Relaxed structures: Si0.90625Sn0.09375/Si0.90625Ge0.09375 on Si0.75Ge0.25(001)

Each layer is strained to the substrate's lattice, and an alloy is one quasirandom cell.

A superlattice of the two layers (Ge3Si90Sn3), relaxed in r2SCAN:
96
Lattice="7.7584 0 0 0 7.7584 0 0 0 32.9659" pbc="T T T"
Si 3.889 3.876 0.735
Si 7.75 3.875 0.748
Si 3.9 7.755 0.711
Si 7.739 7.757 0.725
Si 1.947 0.001 2.027
Si 1.947 3.871 2.085
Si 5.813 3.879 2.119
Si 5.813 7.751 2.112
Si 1.955 1.903 3.414
Si 1.943 5.847 3.389
Si 5.806 1.934 3.474
Si 5.815 5.816 3.491
Si 0.029 1.909 4.771
Si 3.852 1.91 4.832
Si 0.054 5.835 4.791
Si 3.825 5.835 4.801
Si 0.144 3.858 6.072
Si 3.733 3.888 6.123
Si 0.032 0.008 6.179
Si 3.854 7.734 6.228
Sn 5.84 3.957 7.509
Si 5.846 7.687 7.512
Si 1.918 0.019 7.62
Si 1.912 3.853 7.609
Si 1.828 5.817 8.925
Si 5.952 5.945 9.028
Si 1.931 1.936 9.052
Sn 5.806 1.832 9.169
Sn 3.861 5.843 10.452
Si 0.04 5.85 10.453
Si 0.14 1.93 10.573
Si 3.722 1.924 10.59
Si 0.027 3.909 11.857
Si 0.058 7.746 11.9
Si 3.824 0.089 12.013
Si 3.851 3.798 11.968
Si 5.843 0.024 13.248
Si 5.842 3.862 13.24
Si 1.914 3.895 13.299
Si 1.913 7.752 13.355
Si 5.851 1.946 14.632
Si 5.821 5.819 14.593
Si 1.908 1.956 14.666
Si 1.934 5.81 14.679
Si 3.888 1.949 15.974
Si 7.748 1.949 16.031
Si 3.898 5.816 15.989
Si 7.737 5.815 16
Si 3.89 0.006 17.336
Si 3.891 3.879 17.349
Si 7.745 3.888 17.374
Si 7.746 7.755 17.36
Si 1.945 -0.001 18.689
Si 5.812 0.001 18.72
Si 1.945 3.883 18.704
Si 5.812 3.881 18.73
Si 1.944 1.934 20.054
Si 5.814 1.939 20.079
Si 1.945 5.827 20.053
Si 5.812 5.822 20.082
Si 0.007 1.934 21.416
Si 3.871 1.934 21.431
Si 0.012 5.824 21.417
Si 3.866 5.825 21.429
Si 0.007 0.002 22.783
Si 0.031 3.877 22.759
Si 3.847 3.882 22.773
Si 3.872 7.755 22.797
Ge 5.824 3.899 24.132
Si 5.824 7.738 24.135
Si 1.934 0.004 24.157
Si 1.934 3.875 24.156
Si 1.938 1.938 25.526
Si 1.914 5.82 25.502
Si 5.845 5.843 25.523
Ge 5.82 1.912 25.551
Si 0.031 1.934 26.917
Si 3.847 1.934 26.918
Si 0.007 5.823 26.892
Ge 3.873 5.823 26.892
Si 3.867 0.018 28.29
Si 0.008 3.882 28.254
Si 3.872 3.859 28.277
Si 0.013 7.754 28.267
Si 5.824 0.002 29.619
Si 1.934 3.879 29.633
Si 5.824 3.874 29.608
Si 1.935 7.755 29.648
Si 1.933 1.941 30.997
Si 5.826 1.944 30.971
Si 1.938 5.813 30.998
Si 5.822 5.811 30.967
Si 3.892 1.943 32.332
Si 7.746 1.943 32.347
Si 3.891 5.81 32.334
Si 7.748 5.81 32.345
